Relaxed surfaces of InGeAsO6 (P-31c)

Miller indices refer to the conventional cell with roughly a = 4.9 Å, c = 9.2 Å. A slab's termination, or an adsorbate's site, needn't be the most stable one. Unless it was free, the lattice is the bulk crystal's, which may come from another functional.

A (10-12) slab (8 As, 8 Ge, 8 In and 48 O atoms), relaxed in r2SCAN+rVV10:
72
Lattice="4.8611 0 0 0 12.4348 0 0 0 25.8734" pbc="T T F"
O 3.891 3.265 7.164
O 1.519 9.414 7.193
O 0.712 12.053 7.325
O 3.122 5.768 7.393
O 1.621 2.538 7.889
As 2.604 4.213 7.916
O 3.997 8.698 7.911
Ge 0.183 10.472 7.879
In 2.324 0.479 8.299
In 4.777 6.728 8.341
O 0.952 4.783 8.379
O 3.343 10.957 8.404
Ge 0.05 3.082 8.669
As 2.475 9.3 8.672
O 4.182 1.393 9.125
O 1.778 7.63 9.094
O 3.362 4.003 9.482
O 1.007 10.191 9.48
O 1.5 0.404 10.27
O 3.994 6.584 10.314
O 3.147 9.147 10.407
O 0.69 2.899 10.457
As 4.847 1.252 10.83
Ge 2.426 7.469 10.849
O 1.508 5.832 11.124
O 3.991 12.08 11.079
In 2.414 3.87 11.426
In 4.855 10.087 11.385
O 3.349 1.918 11.626
O 0.865 8.106 11.662
Ge 2.426 0.296 11.892
As 0.002 6.509 11.915
O 4.212 4.828 12.241
O 1.775 11.005 12.267
O 0.855 1.168 12.453
O 3.346 7.35 12.501
O 1.576 3.748 13.42
O 3.946 10.001 13.372
O 3.08 0.089 13.632
O 0.655 6.346 13.606
Ge 0.004 4.62 13.982
As 2.429 10.842 13.959
O 3.942 2.998 14.247
O 1.566 9.245 14.211
In 0.016 1.046 14.447
In 2.437 7.264 14.488
O 0.923 11.519 14.749
O 3.301 5.27 14.794
As 2.445 3.665 15.043
Ge 0.005 9.882 15.024
O 1.74 2.017 15.417
O 4.145 8.204 15.466
O 0.93 4.512 15.604
O 3.298 10.767 15.56
O 3.93 0.913 16.392
O 1.424 7.16 16.393
O 3.11 3.523 16.749
O 0.652 9.721 16.78
Ge 2.381 1.834 17.204
As 4.816 8.051 17.201
O 1.479 0.133 17.495
O 3.949 6.394 17.47
In 2.514 10.623 17.532
In 0.107 4.437 17.574
As 4.687 0.703 17.958
O 0.81 2.378 17.984
Ge 2.248 6.879 17.995
O 3.295 8.652 17.962
O 1.719 5.298 18.548
O 4.17 11.583 18.481
O 3.401 1.651 18.71
O 0.912 7.937 18.68

A (11-24) slab (14 As, 14 Ge, 14 In and 84 O atoms), relaxed in r2SCAN+rVV10:
126
Lattice="8.4197 0 0 0 13.3512 0 0 0 24.9199" pbc="T T F"
O 4.214 5.709 7.026
O 4.206 12.385 7.026
O 1.733 6.039 7.303
O 6.687 12.715 7.303
O 4.187 3.385 7.435
O 6.75 6.091 7.354
O 4.233 10.06 7.435
O 1.67 12.767 7.354
O 6.851 3.289 7.458
O 1.62 3.378 7.46
O 1.569 9.965 7.458
O 6.799 10.054 7.46
As 2.755 4.622 7.609
Ge 5.714 4.581 7.597
Ge 2.705 11.257 7.597
As 5.664 11.298 7.609
In 4.204 1.185 7.661
In 4.216 7.861 7.661
O 0.038 0.972 8.757
O 8.382 7.648 8.757
In 8.396 3.143 8.887
In 0.024 9.818 8.887
O 2.635 1.167 8.982
O 5.752 1.169 9.011
O 2.667 7.844 9.011
O 5.785 7.842 8.982
Ge 1.381 6.475 9.065
As 7.019 6.472 9.068
As 1.401 13.148 9.068
Ge 7.039 13.151 9.065
O 2.766 5.079 9.311
O 5.704 5.149 9.347
O 2.716 11.824 9.347
O 5.654 11.755 9.311
O 8.389 5.291 9.366
O 0.031 11.967 9.366
O 4.251 2.753 10.473
O 4.168 9.429 10.473
O 6.889 2.883 10.629
O 1.531 9.559 10.629
O 1.492 2.938 10.671
O 6.927 9.614 10.671
Ge 2.783 1.595 10.798
As 5.637 1.585 10.795
As 2.782 8.26 10.795
Ge 5.637 8.271 10.798
O 1.507 0.207 10.867
O 6.873 0.236 10.908
In 4.224 4.919 10.88
O 1.547 6.911 10.908
O 6.912 6.882 10.867
In 4.196 11.595 10.88
O 4.244 0.421 11.076
O 4.176 7.096 11.076
O 0.031 4.524 12.162
O 8.388 11.199 12.162
O 2.647 4.661 12.316
O 5.773 11.336 12.316
O 5.751 4.705 12.356
O 2.668 11.381 12.356
In 0 0 12.46
As 1.382 3.338 12.46
Ge 7.04 3.338 12.46
In 0 6.676 12.46
Ge 1.379 10.013 12.46
As 7.038 10.013 12.46
O 2.647 2.015 12.604
O 5.751 1.97 12.564
O 2.668 8.646 12.564
O 5.773 8.691 12.604
O 0.031 2.152 12.757
O 8.388 8.827 12.757
O 4.244 6.255 13.844
O 4.176 12.931 13.844
In 4.224 1.757 14.04
O 6.873 6.44 14.012
In 4.196 8.432 14.04
O 1.547 13.116 14.012
Ge 2.783 5.081 14.122
As 5.637 5.091 14.124
O 1.507 6.469 14.053
As 2.782 11.766 14.124
Ge 5.637 11.756 14.122
O 6.912 13.145 14.053
O 1.492 3.737 14.249
O 6.927 10.413 14.249
O 6.889 3.792 14.29
O 1.531 10.468 14.29
O 4.251 3.923 14.447
O 4.168 10.598 14.447
O 8.389 1.384 15.554
O 5.704 1.527 15.573
O 2.766 1.596 15.609
O 0.031 8.06 15.554
O 2.716 8.202 15.573
O 5.654 8.272 15.609
Ge 1.381 0.2 15.855
As 7.019 0.204 15.852
O 2.635 5.509 15.938
O 5.752 5.507 15.909
As 1.401 6.879 15.852
Ge 7.039 6.876 15.855
O 2.667 12.182 15.909
O 5.785 12.184 15.938
In 8.396 3.533 16.033
In 0.024 10.208 16.033
O 0.038 5.704 16.163
O 8.382 12.379 16.163
As 2.755 2.053 17.311
Ge 5.714 2.095 17.323
In 4.204 5.49 17.259
As 5.664 8.729 17.311
Ge 2.705 8.77 17.323
In 4.216 12.166 17.259
O 1.62 3.297 17.459
O 4.187 3.291 17.485
O 6.851 3.386 17.462
O 4.233 9.967 17.485
O 6.799 9.973 17.459
O 1.569 10.062 17.462
O 1.733 0.636 17.617
O 6.75 0.584 17.566
O 1.67 7.26 17.566
O 6.687 7.312 17.617
O 4.214 0.967 17.894
O 4.206 7.642 17.894

A (2-1-12) slab (10 As, 10 Ge, 10 In and 60 O atoms), relaxed in r2SCAN+rVV10:
90
Lattice="8.4197 0 0 0 10.3617 0 0 0 25.5005" pbc="T T F"
O 6.822 8.869 6.816
O 1.449 8.957 6.778
O 4.227 7.509 7.403
O 8.384 4.092 7.452
O 1.645 6.235 7.465
O 6.815 6.172 7.505
In 0.026 7.553 7.463
O 4.244 9.964 7.63
As 5.464 8.736 7.726
Ge 2.848 8.757 7.689
Ge 1.338 4.816 8.433
As 7.134 4.803 8.487
O 6.866 3.121 9.187
O 1.546 3.085 9.251
O 5.715 8.21 9.349
O 2.717 8.213 9.388
O 6.88 0.159 9.529
O 2.776 5.11 9.544
O 5.683 5.15 9.519
O 0.037 8.249 9.537
O 1.562 0.083 9.585
In 0.003 1.524 9.644
O 4.157 2.816 9.574
O 8.396 5.402 9.597
In 4.201 6.642 9.712
As 2.825 3.521 10.48
Ge 5.573 3.523 10.472
As 1.424 8.978 10.503
Ge 7.029 9.044 10.498
O 2.652 2.023 11.507
O 4.173 4.282 11.525
O 1.549 7.325 11.452
O 6.869 7.313 11.503
O 5.766 2.012 11.555
O 0.058 9.533 11.626
O 1.569 4.185 11.705
In 0.007 5.776 11.739
O 8.377 1.962 11.755
O 6.877 4.159 11.757
O 4.258 7.14 11.766
O 2.704 9.427 11.762
O 5.717 9.413 11.809
In 4.203 0.578 11.916
Ge 1.393 2.64 12.75
As 7.005 2.64 12.75
Ge 2.783 7.821 12.75
As 5.673 7.821 12.75
In 4.203 4.701 13.584
O 6.877 1.121 13.743
O 8.377 3.318 13.746
O 2.704 6.214 13.739
O 5.717 6.229 13.691
O 4.258 8.502 13.734
O 1.569 1.095 13.795
In 0.007 9.865 13.761
O 5.766 3.268 13.946
O 0.058 6.109 13.875
O 4.173 0.998 13.975
O 2.652 3.257 13.994
O 1.549 8.316 14.049
O 6.869 8.329 13.997
As 2.825 1.759 15.021
Ge 5.573 1.757 15.029
Ge 7.029 6.598 15.003
As 1.424 6.664 14.998
In 4.201 9 15.789
O 4.157 2.464 15.926
In 0.003 3.756 15.857
O 1.562 5.197 15.916
O 8.396 10.24 15.904
O 5.683 0.13 15.981
O 2.776 0.17 15.956
O 6.88 5.121 15.971
O 0.037 7.392 15.963
O 2.717 7.429 16.113
O 1.546 2.195 16.249
O 5.715 7.431 16.152
O 6.866 2.159 16.313
As 7.134 0.477 17.014
Ge 1.338 0.464 17.067
Ge 2.848 6.885 17.812
As 5.464 6.905 17.774
O 4.244 5.677 17.87
O 8.384 1.188 18.048
In 0.026 8.089 18.038
O 1.645 9.406 18.035
O 6.815 9.469 17.995
O 4.227 8.133 18.097
O 1.449 6.685 18.722
O 6.822 6.773 18.685

A (0001) slab (8 As, 8 Ge, 8 In and 48 O atoms), relaxed in r2SCAN+rVV10:
72
Lattice="4.8611 0 0 0 8.4197 0 0 0 32.6412" pbc="T T F"
In 0.007 0.03 8.173
O 3.869 1.729 8.283
O 3.879 6.737 8.307
O 1.983 8.395 8.262
O 1.425 2.61 8.39
O 1.519 5.83 8.409
O 4.193 4.198 8.46
Ge 2.398 1.494 9.424
As 4.854 2.893 9.367
Ge 0.023 5.545 9.403
As 2.421 6.934 9.408
O 3.183 8.389 10.299
O 0.764 1.41 10.352
O 0.857 7.025 10.38
O 3.352 2.671 10.481
O 0.683 4.163 10.522
O 3.303 5.794 10.489
In 2.457 4.208 11.721
In 4.834 0.003 11.787
O 1.795 0.032 12.996
O 3.941 1.527 13.018
O 1.567 2.645 13.001
O 4.201 4.245 13.022
O 1.51 5.738 13.003
O 3.999 6.863 13.018
As 2.427 1.405 14.031
Ge 0.002 2.81 14.03
As 0.003 5.611 14.03
Ge 2.428 7.014 14.032
O 3.083 0.034 15.05
O 0.913 1.516 15.047
O 0.662 4.244 15.048
O 0.857 6.869 15.048
O 3.287 2.657 15.05
O 3.349 5.731 15.052
In 2.437 4.211 16.32
In 4.855 8.419 16.321
O 4.004 1.553 17.591
O 1.518 2.694 17.595
O 4.209 4.176 17.592
O 1.574 5.76 17.593
O 3.943 6.898 17.59
O 1.768 8.386 17.593
Ge 2.428 1.4 18.611
As 0.004 2.805 18.61
Ge 0.003 5.616 18.609
As 2.428 7.018 18.611
O 0.864 1.565 19.64
O 3.351 2.683 19.623
O 0.636 4.178 19.645
O 3.293 5.766 19.624
O 0.921 6.891 19.639
O 3.091 8.385 19.619
In 4.835 0.002 20.92
In 2.457 4.207 20.855
O 1.748 0.047 22.119
O 3.939 1.539 22.16
O 3.989 6.835 22.152
O 1.666 2.8 22.289
O 4.109 4.241 22.342
O 1.573 5.605 22.261
Ge 0.032 2.716 23.217
As 0.01 5.696 23.233
Ge 2.407 7.085 23.238
As 2.437 1.317 23.274
O 3.099 0.012 24.182
O 0.911 6.799 24.232
O 1.006 1.6 24.251
O 3.413 5.892 24.335
O 3.423 2.48 24.358
O 0.447 4.235 24.379
In 2.423 4.18 24.468

A (10-12) slab (12 As, 12 Ge, 12 In and 72 O atoms), relaxed in r2SCAN+rVV10 with the first 36 atoms held:
108
Lattice="4.8611 0 0 0 12.4348 0 0 0 32.0693" pbc="T T F"
O 1.572 3.765 13.391
O 3.945 10.005 13.366
O 0.655 6.339 13.602
O 3.086 0.076 13.651
Ge 0 4.617 13.969
As 2.431 10.834 13.969
O 3.945 2.996 14.226
O 1.572 9.236 14.201
In 0 1.033 14.486
In 2.431 7.25 14.486
O 0.917 11.504 14.745
O 3.289 5.264 14.77
As 2.431 3.666 15.002
Ge 0 9.884 15.002
O 1.775 1.989 15.32
O 4.206 8.161 15.37
O 0.917 4.495 15.605
O 3.289 10.735 15.581
O 4.003 0.914 16.489
O 1.514 7.155 16.464
O 3.086 3.488 16.7
O 0.655 9.66 16.749
Ge 2.431 1.766 17.067
As 0 7.983 17.067
O 1.514 0.146 17.324
O 4.003 6.386 17.299
In 0 4.4 17.584
In 2.431 10.617 17.584
O 3.347 8.654 17.843
O 0.858 2.413 17.868
As 0 0.816 18.1
Ge 2.431 7.033 18.1
O 4.206 11.574 18.418
O 1.775 5.311 18.468
O 3.347 1.645 18.703
O 0.858 7.885 18.679
O 3.894 3.262 7.162
O 1.521 9.417 7.192
O 0.713 12.057 7.329
O 3.125 5.768 7.386
O 1.624 2.536 7.891
As 2.607 4.213 7.909
O 3.999 8.7 7.909
Ge 0.184 10.475 7.877
In 2.325 0.478 8.31
In 4.779 6.729 8.336
O 0.956 4.782 8.375
O 3.345 10.958 8.405
Ge 0.052 3.078 8.67
As 2.478 9.302 8.67
O 4.181 1.393 9.133
O 1.779 7.633 9.09
O 3.367 4.007 9.475
O 1.008 10.194 9.479
O 1.498 0.404 10.281
O 3.993 6.588 10.307
O 3.147 9.15 10.405
O 0.689 2.9 10.46
As 4.846 1.252 10.843
Ge 2.425 7.473 10.847
O 1.506 5.837 11.117
O 3.986 12.083 11.088
In 2.417 3.874 11.407
In 4.858 10.094 11.381
O 3.345 1.919 11.633
O 0.863 8.108 11.66
Ge 2.422 0.298 11.907
As 0 6.512 11.907
O 4.209 4.832 12.23
O 1.777 11.007 12.276
O 0.848 1.165 12.469
O 3.344 7.35 12.497
O 3.947 4.3 19.572
O 1.582 10.485 19.6
O 0.654 0.643 19.793
O 3.082 6.818 19.84
As 2.431 5.138 20.163
Ge 0.009 11.352 20.163
O 1.568 3.541 20.41
O 3.947 9.73 20.436
In 2.434 1.556 20.688
In 0.013 7.776 20.662
O 0.924 5.813 20.952
O 3.306 12.002 20.981
Ge 0.005 4.176 21.223
As 2.446 10.398 21.227
O 1.742 8.75 21.609
O 4.145 2.5 21.664
O 3.299 5.062 21.762
O 0.933 11.246 21.789
O 1.422 1.456 22.59
O 3.924 7.643 22.594
O 3.11 10.257 22.937
O 0.652 4.017 22.979
As 4.814 2.348 23.399
Ge 2.379 8.572 23.4
O 3.947 0.692 23.665
In 2.512 4.921 23.733
O 1.475 6.868 23.694
In 0.106 11.171 23.759
Ge 2.246 1.175 24.192
O 3.293 2.95 24.16
As 4.685 7.436 24.16
O 0.807 9.114 24.178
O 4.167 5.882 24.683
O 1.717 12.028 24.74
O 0.91 2.233 24.878
O 3.397 8.387 24.908
